Relaxed surfaces of GdGa23B8N32 (P1)

Miller indices refer to the conventional cell with roughly a = 7.4 Å, b = 12.8 Å, c = 10.6 Å, alpha = 90.0°, beta = 109.5°, gamma = 49.1°. A slab's termination, or an adsorbate's site, needn't be the most stable one. Unless it was free, the lattice is the bulk crystal's, which may come from another functional.

A (12-1) slab (16 B, 46 Ga, 2 Gd and 64 N atoms, net moment 14 μB), relaxed in r2SCAN with the first 63 atoms held:
128
Lattice="10.7068 0 0 -0.8405 11.584 0 0 0 25.3213" pbc="T T F"
B 1.149 1.748 10.44
Ga 8.934 9.053 10.449
Ga 9.384 3.218 10.459
N 0.011 6.382 10.483
N 8.047 7.401 10.61
N 0.67 0.288 10.662
N 8.527 1.556 10.676
N 3.305 4.297 10.911
N 6.042 3.133 10.984
N 5.528 8.947 11.005
N 2.735 10.14 10.966
Ga 4.588 0.14 11.065
Ga 4.225 5.919 11.068
N 0.451 2.803 11.258
B 6.8 4.464 11.293
N 8.215 4.497 11.25
N 0.034 8.809 11.28
B 6.327 10.27 11.313
N 7.744 10.286 11.253
Ga 9.112 6.123 11.529
Ga 0.962 10.541 11.53
Ga 9.616 0.255 11.563
Gd 1.329 4.905 11.558
Ga 7.112 1.744 11.883
Ga 4.296 3.024 11.882
N 5.99 5.654 11.897
Ga 6.658 7.57 11.853
Ga 3.773 8.819 11.901
N 5.523 11.446 11.909
N 3.553 1.318 12.121
N 3.09 7.057 12.149
B 2.652 1.027 13.172
Ga 0.175 2.395 13.176
Ga -0.238 8.239 13.177
N 9.664 6.538 13.341
B 2.284 6.825 13.322
N 10.018 0.744 13.376
N 1.271 11.16 13.356
N 7.506 2.357 13.74
N 4.681 3.541 13.684
N 1.834 5.421 13.676
N 7.074 8.127 13.713
N 4.206 9.321 13.735
Ga 5.685 5.127 13.806
Ga 5.211 10.927 13.82
N 1.982 2.144 14.021
B 8.297 3.677 14.024
N 9.722 3.688 13.958
B 7.841 9.46 14.028
N 9.261 9.463 13.994
N 1.556 7.98 14.055
Ga 2.404 9.787 14.224
Ga 2.926 3.907 14.307
Ga -0.461 11.044 14.294
Ga -0.011 5.249 14.371
Ga 8.597 0.949 14.601
Ga 5.756 2.268 14.631
N 7.488 4.854 14.628
Ga 8.221 6.749 14.582
Ga 5.331 7.998 14.624
N 7.023 10.645 14.627
N 5.034 0.56 14.851
N 4.628 6.271 14.875
N 7.108 2.363 7.895
N 9.516 7.02 7.914
N 6.639 8.177 7.858
Ga 7.757 4.005 8.017
Ga 7.325 9.804 7.997
N 10.002 1.209 8.086
B 9.629 8.329 8.074
N 1.312 10.931 8.064
B 10.087 2.528 8.152
N 1.7 5.14 8.27
N 4.556 4.022 8.385
N 4.135 9.837 8.437
N 9.704 3.826 8.513
N 6.689 5.375 8.493
N 9.273 9.614 8.498
N 6.282 11.171 8.512
Ga 3.083 0.804 8.606
B 5.239 5.262 8.583
Ga -0.044 5.635 8.631
B 4.835 11.067 8.61
Ga 2.629 6.64 8.68
Ga 7.652 6.917 8.735
Ga -0.382 11.352 8.674
Ga 8.102 1.107 8.806
Ga 5.612 2.582 8.997
Ga 2.814 3.82 9.05
Ga 5.174 8.384 9.008
Ga 2.371 9.686 9.037
N 4.901 0.734 9.169
N 4.469 6.526 9.165
N 1.558 8.016 9.32
N 2.023 2.121 9.368
B 0.608 7.726 10.358
B 4.068 0.333 15.883
Ga 1.66 1.639 15.956
B 3.737 6.111 15.981
Ga 1.362 7.426 16.016
N 0.749 0.001 16.1
N 2.702 10.486 16.083
N 0.397 5.783 16.2
N 3.23 4.55 16.254
N 5.772 8.474 16.45
N 8.609 7.311 16.514
N 8.896 1.481 16.59
N 6.081 2.743 16.55
Ga 6.763 10.053 16.564
N 3.404 1.414 16.653
Ga 7.118 4.315 16.712
N 3.108 7.203 16.7
Ga 0.974 10.226 16.732
Ga 4.263 3.046 16.827
Ga 1.429 4.383 16.809
N 0.48 2.806 16.885
B 9.718 2.815 16.88
N 0.126 8.625 16.903
B 9.367 8.622 16.859
Ga 9.025 11.498 17.035
Ga 9.456 5.697 17.054
Ga 6.943 1.191 17.194
N 8.925 3.948 17.231
Ga 6.709 7.055 17.178
N 8.533 9.748 17.244
Gd 4.01 9.18 17.506
N 5.608 11.105 17.635
N 6.284 5.487 17.856

A (12-1) slab (16 B, 46 Ga, 2 Gd and 64 N atoms, net moment 14 μB), relaxed in r2SCAN with the first 62 atoms held:
128
Lattice="10.7068 0 0 -0.8405 11.584 0 0 0 25.3735" pbc="T T F"
B 7.396 4.233 10.498
Ga 4.919 5.601 10.502
Ga 4.507 11.445 10.503
B 7.028 10.032 10.648
N 6.856 2.783 10.682
N 4.056 3.95 10.702
N 3.702 9.744 10.667
N 9.425 6.747 11.01
N 6.579 8.628 11.002
N 1.111 11.334 11.039
N 9.791 0.944 11.061
Ga 0.089 2.549 11.146
N 1.544 5.564 11.066
Ga -0.277 8.334 11.132
N 4.138 1.086 11.32
N 6.726 5.351 11.347
B 2.334 6.883 11.35
N 3.76 6.894 11.284
B 2.719 1.083 11.354
N 6.3 11.187 11.381
Ga 7.989 1.41 11.55
Ga 5.124 2.666 11.62
Ga 7.67 7.114 11.633
Ga 4.733 8.456 11.697
Ga 2.634 4.156 11.927
Ga 2.258 9.956 11.908
Ga -0.632 11.205 11.95
N 1.901 2.268 11.953
Ga -0.206 5.474 11.957
N 1.526 8.061 11.954
N 9.778 3.767 12.177
N 9.372 9.478 12.201
B 8.783 3.532 13.172
B 8.454 9.143 13.248
N 8.157 2.193 13.291
Ga 6.373 4.864 13.257
Ga 5.982 10.614 13.268
N 5.486 3.212 13.419
N 7.975 7.684 13.47
N 5.126 8.951 13.484
N 0.744 0.108 13.719
N 2.967 4.758 13.813
N 0.174 5.951 13.774
N 2.641 10.528 13.792
Ga 1.664 1.731 13.876
Ga 1.186 7.535 13.873
B 4.239 0.276 14.101
N 5.654 0.308 14.058
N 8.18 4.62 14.089
B 3.766 6.082 14.121
N 5.183 6.097 14.062
N 7.756 10.199 14.066
Ga 6.551 1.934 14.338
Ga 9.108 6.352 14.338
Gd 9.475 0.717 14.366
Ga 6.215 7.65 14.371
N 3.429 1.466 14.705
Ga 4.097 3.382 14.661
Ga 1.212 4.63 14.709
N 2.962 7.257 14.718
Ga 3.71 9.139 14.691
Ga 0.895 10.42 14.69
N 4.916 9.685 7.699
N 2.584 4.713 7.929
N 2.123 10.614 7.911
N 5.447 3.486 8.026
Ga 3.257 6.347 8.039
B 5.036 10.941 8.014
Ga 3.633 0.662 8.085
B 5.528 4.796 8.134
N 8.157 7.533 8.083
N 8.346 1.712 8.2
N 0.438 0.629 8.536
N 5.182 6.062 8.524
N 0.164 6.427 8.532
N 2.291 7.789 8.501
N 5.56 0.565 8.613
B 1.125 1.87 8.713
N 2.565 1.975 8.655
Ga 6.647 2.201 8.741
Ga 9.269 3.192 8.698
B 0.849 7.663 8.677
Gd 6.228 8.14 8.673
Ga 9.001 8.998 8.715
Ga 3.195 9.37 8.733
Ga 3.59 3.476 8.853
Ga 9.388 0.434 9.134
Ga 1.142 4.946 9.092
Ga 9.101 6.251 9.104
Ga 0.702 10.801 9.098
N 0.371 3.126 9.254
N 0.089 8.922 9.266
N 8.245 4.574 9.405
N 7.82 10.274 9.464
N 0.544 2.836 15.017
N 0.208 8.699 14.982
Ga 7.95 4.047 16.028
B 9.984 8.503 16.032
Ga 7.508 9.811 16.034
N 7.102 2.362 16.17
B 10.435 2.7 16.214
N 6.616 8.166 16.209
N 9.453 7.003 16.283
N 4.526 3.943 16.572
N 1.618 5.196 16.571
N 4.099 9.739 16.612
N 1.227 10.991 16.588
N 9.946 1.258 16.658
Ga 2.642 6.774 16.734
N 9.271 9.612 16.714
Ga 3.083 0.991 16.756
N 9.687 3.857 16.772
N 6.76 5.227 16.943
B 5.292 5.254 16.898
Ga -0.184 5.509 16.916
Ga 7.668 6.808 16.877
B 4.881 11.052 16.911
Ga 8.108 1.042 17.035
N 6.356 11.036 16.955
Ga -0.575 11.248 16.977
Ga 5.436 2.343 17.059
Ga 4.979 8.121 17.11
N 4.912 0.601 17.273
Ga 2.619 3.765 17.308
N 4.465 6.37 17.273
Ga 2.184 9.534 17.314
N 2.183 2.154 17.856
N 1.757 7.918 17.869

A (012) slab (24 B, 69 Ga, 3 Gd and 96 N atoms, net moment 19 μB), relaxed in r2SCAN with the first 78 atoms held:
192
Lattice="7.3593 0 0 -1.6092 18.7518 0 0 0 29.9048" pbc="T T F"
Ga 5.684 3.54 11.917
N -0.245 10.748 11.983
N 0.446 1.013 12.135
Ga 1.205 9.37 12.089
Ga 5.958 0.292 12.241
B 1.706 0.093 12.314
N 4.667 1.857 12.307
N 5.825 16.452 12.36
N 1.708 16.062 12.617
Ga -0.06 15.32 12.705
N 6.453 6.936 12.775
N 3.636 7.713 12.793
Ga 4.696 6.179 12.879
Ga 2.8 14.557 12.851
Ga 0.421 5.648 13.123
B 6.164 10.998 13.181
N 5.473 12.346 13.215
Gd 3.425 11.444 13.265
N 1.7 12.961 13.258
N 2.57 3.122 13.401
Ga 0.708 2.391 13.549
N 6.768 3.954 13.547
B 3.822 2.202 13.573
N 0.567 18.568 13.624
N 3.81 18.116 13.775
Ga 2.034 17.418 13.918
N 1.202 9.076 13.991
N 5.703 9.921 14.022
Ga 4.938 16.631 14.024
Ga -0.601 8.335 14.059
Ga 2.529 7.764 14.327
B 0.733 13.087 14.406
N -0.1 14.397 14.454
N 3.915 14.968 14.472
N 4.691 5.222 14.597
Ga 2.822 4.542 14.744
N 1.51 6.085 14.726
Ga 5.461 13.681 14.664
B 5.929 4.289 14.807
N 4.301 1.898 14.87
Ga 5.747 0.715 15.07
N 0.166 1.485 15.146
N 0.463 11.997 15.295
Ga -0.318 18.728 15.303
Ga 1.503 10.43 15.362
N 3.285 11.122 15.403
Ga 4.645 9.86 15.644
B 2.88 15.125 15.622
N 2.004 16.414 15.616
N -1.311 17.028 15.645
N -0.585 7.346 15.767
Ga 0.183 15.743 15.839
B 0.676 6.424 15.981
Ga 4.911 6.628 15.971
N 3.601 8.172 15.969
N 6.383 3.984 16.125
N 2.308 3.645 16.302
Ga 0.559 2.923 16.397
Ga 3.391 2.122 16.528
N 5.399 13.235 16.509
N 2.577 14.067 16.511
Ga 3.628 12.517 16.62
N 4.065 18.311 16.618
B 4.956 17.131 16.733
Ga -0.617 11.962 16.845
N 2.423 0.418 16.91
Ga 2.263 17.791 17.016
N 1.504 9.434 17.062
B 2.765 8.515 17.241
Ga -0.343 8.714 17.168
N 5.726 10.279 17.234
N 1.134 6.122 17.288
N 4.376 5.732 17.544
Ga 2.608 4.989 17.633
N 0.152 15.358 17.702
N 4.694 16.134 17.72
Ga 5.468 4.227 17.778
Ga 5.754 14.6 17.807
N 0.497 7.664 7.662
N 3.969 17.407 7.729
N 0.595 17.343 7.773
Ga 6.084 7.273 8.056
Ga 2.289 16.74 8.077
Gd 1.999 2.809 8.169
Ga 1.422 6.222 8.335
N 4.127 3.872 8.408
N 0.723 4.52 8.498
Ga 4.969 16.06 8.461
N 2.923 9.66 8.559
N -0.202 13.226 8.561
Ga 1.15 9.105 8.723
Ga 5.326 12.981 8.744
N 4.141 14.4 8.706
B 4.653 2.709 8.781
Ga 5.989 0.086 8.942
N 0.39 0.858 8.937
Ga 3.989 8.217 8.991
N -0.003 10.637 8.992
B 0.476 12.039 9.037
N 4.614 1.391 9.13
Ga -0.145 18.107 9.361
B -0.343 4.625 9.498
N 6.177 5.909 9.555
N 2.871 6.616 9.597
N 2.062 15.559 9.65
Ga 4.338 5.287 9.716
Ga 0.208 14.789 9.709
N -1.108 16.411 9.829
Ga 3.103 10.902 9.945
B 3.278 14.627 9.895
N 1.601 12.093 9.974
N 4.829 11.789 10.125
N 2.247 2.721 10.39
N 6.694 3.497 10.352
Ga 6.036 10.333 10.385
Ga 0.471 2.012 10.47
N 0.959 8.024 10.684
N 5.057 8.647 10.738
Ga 3.54 1.406 10.762
B 1.843 6.778 10.762
N 4.171 17.725 10.787
Ga 6.521 7.323 10.913
Ga 2.273 16.982 11.046
N 0.931 18.485 11.048
B 5.387 16.788 11.061
N 3.675 14.238 11.221
N -0.335 13.974 11.353
Ga 5.261 13.231 11.462
Ga 2.572 4.098 11.648
N 4.337 4.819 11.591
N 1.532 5.666 11.605
N 3.024 9.895 11.655
Ga 0.736 12.435 11.66
B 3.918 8.73 11.799
Ga 1.462 14.049 18.023
B 1.442 0.648 18.091
N 0.739 2.007 18.129
N 4.453 2.565 18.183
Gd 6.147 0.888 18.373
N 3.613 11.552 18.355
B 4.879 10.667 18.478
Ga 1.769 10.81 18.485
N 0.432 12.351 18.457
N 3.214 8.257 18.557
Ga 4.697 7.139 18.797
N 6.501 7.855 18.803
Ga 0.29 6.349 18.942
N -0.677 18.351 18.933
Ga 0.427 16.802 18.988
N 2.296 17.489 18.954
Ga 3.589 16.097 19.207
B 3.459 2.611 19.286
N 2.607 3.94 19.357
N 6.704 4.678 19.377
N 5.634 13.59 19.457
Ga 0.79 3.294 19.628
N 2.545 14.441 19.591
B -0.452 12.753 19.667
N 5.383 10.43 19.792
Ga 3.81 12.944 19.831
Ga -0.53 9.298 20.091
N 1.243 10.012 20.195
N 3.213 1.598 20.254
Ga 2.413 8.45 20.281
Ga 4.239 0.022 20.503
B 5.706 4.869 20.46
N 4.78 6.096 20.497
N 6.033 0.701 20.605
N 1.385 6.756 20.607
N 0.443 15.714 20.626
Ga 3.469 4.698 20.83
B 1.79 14.975 20.791
Ga -1.194 14.8 20.86
Ga 5.668 18.017 20.879
N -0.048 12.805 21.021
N 4.699 16.268 20.959
Ga 4.162 10.463 21.226
Ga 1.43 11.741 21.22
N 5.147 3.867 21.312
Ga 1.776 1.285 21.445
Ga 6.22 2.336 21.431
B 0.419 7.301 21.372
N 3.247 12.022 21.41
N 0.67 2.772 21.454
Ga 5.021 7.563 21.677
N 3.652 8.737 21.715
N -0.567 8.094 21.809
B 3.383 16.41 21.774
N 2.424 15.325 22.006
N 2.771 17.707 22.021
Ga 1.044 16.96 22.109
N -0.264 18.337 22.059

A (011) slab (16 B, 46 Ga, 2 Gd and 64 N atoms, net moment 12 μB), relaxed in r2SCAN with the first 59 atoms held:
128
Lattice="7.3593 0 0 -2.6676 11.4454 0 0 0 31.2586" pbc="T T F"
N 5.137 7.624 11.939
N 2.857 2.289 11.985
Ga 3.88 3.983 12.296
Ga 0.975 4.739 12.539
N 2 8.313 12.459
N 2.752 5.43 12.71
N -0.491 5.903 12.769
Ga 3.016 9.999 12.832
Ga -0.098 10.597 12.868
B 1.822 1.936 13.09
N 1.673 11.294 13.077
N 1.518 0.598 13.437
Ga 6.484 2.4 13.552
N 0.946 3.102 13.64
B 1.154 8.078 13.75
Ga 5.4 8.26 13.809
N 4.989 3.644 13.93
N -0.097 8.983 13.991
Ga 5.983 5.325 14.354
Ga 3.08 6.093 14.461
N 4.1 9.671 14.48
Ga 4.696 0.521 14.836
N 1.634 7.246 14.79
Ga -2.246 11.383 14.828
N 4.858 6.755 14.862
B 3.897 3.268 14.956
N 6.453 1.25 15.068
N 3.636 1.943 15.418
N 3.006 4.382 15.361
Ga 1.205 3.742 15.496
B 3.262 9.431 15.763
Ga 0.154 9.687 15.814
N -0.245 5.032 15.994
N 2.024 10.363 15.974
Ga 0.724 6.734 16.383
N -1.158 11.087 16.462
Ga 5.25 7.514 16.609
Ga 2.529 1.329 16.825
Ga 6.759 1.96 16.828
N -0.36 8.206 16.834
N 3.715 8.588 16.821
N 1.202 2.658 17.086
B 6.164 4.741 17.182
N 5.703 3.407 17.478
Gd 3.425 5.108 17.451
B -1.991 10.853 17.741
N 5.473 5.944 17.794
Ga 2.243 11.041 17.82
N 6.774 0.332 17.945
N 1.7 6.48 18.097
Ga 2.8 8.096 18.417
N 3.601 0.991 18.483
Ga -0.06 8.847 18.614
N -1.534 10.018 18.79
Ga 4.645 2.654 18.916
Ga 1.503 3.29 18.907
N 1.708 9.555 18.854
N 3.285 3.897 19.242
B 0.733 6.1 19.188
N 5.135 0.097 7.782
Ga 6.916 0.915 7.801
N 1.002 4.802 7.938
Ga -0.863 4.4 8.022
B 1.862 3.752 8.077
Ga 4.346 1.798 8.487
N 6.051 2.688 8.531
N 2.639 2.769 8.539
N 5.263 5.714 8.49
Ga 3.334 8.264 8.968
N 5.121 8.875 9.003
B 2.042 10.882 8.999
Gd -0.699 11.001 9.024
Ga -1.314 7.285 9.079
N 1.931 9.411 9.277
B 4.375 5.417 9.662
Ga 1.282 5.632 9.765
N 3.139 6.435 9.821
N 3.969 0.439 9.851
N 0.672 0.922 10.144
Ga 1.76 2.466 10.37
Ga 6.271 3.28 10.463
N -0.023 7.002 10.461
N 4.724 4.448 10.643
N 0.722 4.062 10.723
Ga 0.961 8.737 10.826
Ga -2.133 9.33 10.957
B 7.021 0.599 11.129
N -0.394 9.977 11.092
N 4.044 10.667 11.443
Ga 4.321 1.027 11.612
N 6.154 1.765 11.683
B -0.933 6.747 11.746
Ga 3.278 6.955 11.761
N 0.402 4.743 19.431
B 2.746 0.771 19.743
Ga 5.489 6.475 19.684
N -0.097 7.272 19.806
Ga 7.048 0.934 19.87
N 1.514 1.631 19.978
N 3.955 7.747 20.02
Ga 4.921 9.47 20.378
N 5.752 2.334 20.467
Ga 2.065 10.239 20.637
N 0.573 11.355 20.769
Ga -0.602 3.976 20.884
N 3.825 10.908 20.924
Ga 3.616 4.535 21.011
B 2.916 7.367 21.067
N 5.38 5.268 21.183
N 2.624 6.059 21.484
B 4.833 2.124 21.721
Ga 0.197 7.909 21.67
N 2.047 8.521 21.657
N 3.628 2.88 21.939
N -1.245 9.191 22.043
Ga 1.798 2.288 22.054
Ga -0.556 10.963 22.161
N 0.637 3.716 22.273
Ga 1.211 5.417 22.516
N 5.341 1.248 22.69
Ga 5.642 6.239 22.781
Ga 6.824 0.138 22.879
N 1.218 0.804 23.035
N 0.049 6.692 23.11
B 5.083 8.904 23.141
Ga 2.948 8.546 23.34
N 4.557 7.565 23.38
N 4.179 9.908 23.686

A (10-2) slab (24 B, 69 Ga, 3 Gd and 96 N atoms, net moment 18.2 μB), relaxed in r2SCAN with the first 64 atoms held:
192
Lattice="11.7521 0 0 3.4261 12.4223 0 0 0 28.9296" pbc="T T F"
Ga 8.505 9.441 12.348
Ga 12.547 2.912 12.391
Ga 6.823 3.366 12.421
Ga 1.704 6.026 12.366
Ga 7.657 6.401 12.384
Ga 14.274 9.17 12.419
Ga 15.128 12.251 12.388
Gd 5.996 0.217 12.542
N 1.423 4.404 13.514
N 2.264 7.544 13.528
N 8.196 7.906 13.504
N 0.56 1.307 13.552
N 7.387 4.875 13.573
N 3.082 10.663 13.582
N 3.508 2.903 13.746
N 9.956 5.015 13.721
N 4.332 6.021 13.739
N 10.785 8.104 13.696
N 9.073 10.756 13.7
N 11.595 11.228 13.712
N 6.098 12.233 13.718
N 9.126 1.928 13.754
N 6.608 2.01 13.758
N 5.186 9.145 13.767
B 9.516 7.885 14.321
B 1.749 0.689 14.359
B 2.588 3.79 14.356
B 8.721 4.785 14.374
B 3.433 6.92 14.37
B 4.268 10.022 14.399
B 10.401 10.849 14.425
B 7.895 1.806 14.466
Ga 11.603 4.855 14.605
Ga 12.427 7.982 14.608
Ga 10.752 1.767 14.657
Ga 4.959 2.246 14.741
Ga 5.8 5.286 14.671
Ga 6.66 8.37 14.661
Ga 13.245 11.119 14.66
Ga 7.494 11.42 14.691
N 12.24 6.341 15.571
N 10.441 0.19 15.7
N 4.718 0.555 15.659
N 11.326 3.289 15.67
N 6.372 6.783 15.702
N 12.974 9.497 15.708
N 7.216 9.859 15.73
N 5.529 3.741 15.766
N 9.364 7.812 15.818
N 1.705 0.86 15.9
N 2.552 3.963 15.907
N 8.613 4.676 15.921
N 3.39 7.101 15.919
N 4.229 10.195 15.933
N 7.777 1.6 15.992
N 10.334 10.868 15.973
Ga 6.365 0.299 16.547
Ga 1.139 2.677 16.515
Ga 2.008 5.76 16.496
Ga 8.041 6.511 16.51
Ga 8.895 9.605 16.541
Ga 3.694 12.012 16.529
Ga 7.195 3.425 16.582
Ga 2.818 8.914 16.551
Gd 5.453 5.49 7.732
Ga 10.191 1.865 7.929
Ga 4.462 2.395 7.948
Ga 11.932 8.007 7.916
Ga 6.062 8.549 8.008
Ga 10.95 4.956 8.338
Ga 6.893 11.673 8.291
Ga 12.626 11.201 8.357
N 3.182 1.009 8.826
N 9.018 0.609 8.937
N 10.723 6.771 8.944
N 11.554 9.778 8.875
N 9.825 3.614 8.968
N 4.112 4.067 8.967
N 4.899 7.209 9.021
N 5.763 10.247 8.978
N 5.602 1.335 9.095
N 12.605 5.216 9.148
N 7.291 7.421 9.056
N 8.165 10.582 9.121
N 11.65 2.013 9.198
N 6.527 4.351 9.151
N 13.395 8.211 9.182
N 14.279 11.434 9.174
B 4.429 0.983 9.816
Ga 7.331 1.108 9.822
Ga 9.028 7.283 9.829
Ga 9.917 10.362 9.807
B 10.143 0.049 9.896
Ga 1.526 1.362 9.877
B 10.912 2.982 9.916
B 5.338 4.019 9.878
Ga 8.205 4.171 9.939
Ga 2.431 4.448 9.877
B 11.865 6.224 9.884
B 6.136 7.133 9.885
Ga 3.24 7.562 9.931
B 12.641 9.177 9.877
B 7.024 10.162 9.898
Ga 4.08 10.65 9.914
N 10.573 11.854 10.793
N 9.621 8.798 10.906
N 7.898 2.57 11.005
N 2.089 2.868 10.954
N 8.783 5.718 10.957
N 2.989 5.948 10.968
N 3.809 9.085 11.003
N 4.668 12.174 10.954
N 4.204 0.818 11.24
N 11.783 6.392 11.346
N 12.605 9.464 11.331
N 10.049 0.198 11.367
N 10.88 3.269 11.364
N 5.201 3.883 11.363
N 6.046 6.987 11.364
N 6.895 10.053 11.359
Ga 9.442 1.994 11.94
Ga 3.727 2.645 11.902
Ga 10.319 5.112 11.901
Ga 4.615 5.718 11.918
Ga 11.148 8.188 11.885
Ga 5.437 8.81 11.947
Ga 12.038 11.265 11.858
Ga 6.294 11.935 11.882
Ga 3.295 0.603 16.991
Ga 9.253 0.914 17.014
Ga 10.125 4.01 17.002
Ga 5.823 9.866 17.049
Ga 4.136 3.814 17.075
Ga 4.993 6.839 17.071
Ga 11.853 10.363 17.079
Gd 10.901 7.152 17.363
N 4.08 2.071 17.962
N 10.04 2.345 17.988
N 6.635 11.377 17.979
N 4.794 5.258 18.143
N 5.714 8.314 18.116
N 12.368 11.895 18.209
N 0.821 2.453 18.343
N 1.601 5.736 18.34
N 7.959 6.885 18.343
N 6.092 0.554 18.359
N 6.947 3.761 18.384
N 10.792 5.11 18.399
N 14.172 8.812 18.416
N 11.571 9.048 18.409
N 8.722 9.895 18.375
N 15.012 11.836 18.374
B 5.066 1.373 18.818
B 11.248 2.42 18.809
B 5.853 4.516 18.837
B 6.817 7.61 18.79
B 7.669 10.704 18.799
B 12.11 5.433 18.923
B 13.69 11.828 18.883
B 12.878 8.868 19.001
Ga 7.364 0.145 19.66
Ga 9.997 9.531 19.715
N 4.683 1.438 20.238
Ga 7.63 3.528 20.173
Ga 2.356 5.465 20.178
Ga 8.535 6.648 20.224
Ga 3.194 8.505 20.213
N 7.258 10.766 20.211
Ga 3.98 11.617 20.22
Ga 1.404 2.349 20.253
N 11.134 2.613 20.303
N 6.684 7.52 20.326
N 5.762 4.421 20.386
Ga 10.515 4.47 20.365
N 12.096 5.63 20.45
N 13.728 11.907 20.44
N 8.06 1.709 20.522
Ga 6.024 9.328 20.493
Ga 3.374 0.124 20.59
Ga 4.309 3.231 20.639
Ga 5.253 6.257 20.599
N 9.892 7.879 20.631
N 12.958 8.774 20.552
Ga 9.816 1.329 20.719
N 10.682 11.005 20.704
N 2.584 3.703 20.776
N 8.784 4.871 20.825
N 3.535 6.768 20.816
Ga 11.623 7.405 20.843
N 4.327 9.869 20.818
N 1.652 0.591 20.856
Ga 12.431 10.577 20.921
